Relaxed crystal structures

K2HgTe2 (Pbam), relaxed in r2SCAN+rVV10:
{"group": "Pbam", "cell": {"a": 8.114, "b": 9.942, "c": 4.739}, "sites": [["K", "4h", 0.13, 0.644, 0.5], ["Hg", "2a", 0, 0, 0], ["Te", "4g", 0.2831, 0.871, 0]]}

Tl4HgTe2Se (Iba2), relaxed in r2SCAN+rVV10:
{"group": "Iba2", "cell": {"a": 8.025, "b": 8.931, "c": 13.971}, "sites": [["Tl", "8c", 0.1415, 0.6528, 0.158], ["Tl", "8c", 0.1722, 0.6326, 0.837], ["Hg", "4a", 0, 0, 0.043], ["Se", "4a", 0, 0, 0.2407], ["Te", "8c", 0.2961, 0.8631, 0.9955]]}

Tl4HgTe3 (I222), relaxed in r2SCAN+rVV10:
{"group": "I222", "cell": {"a": 8.112, "b": 8.87, "c": 14.468}, "sites": [["Tl", "8k", 0.138, 0.6562, 0.4068], ["Tl", "8k", 0.1548, 0.6364, 0.0941], ["Hg", "4i", 0, 0, 0.2189], ["Te", "2a", 0, 0, 0], ["Te", "2c", 0, 0, 0.5], ["Te", "8k", 0.2947, 0.8609, 0.2477]]}
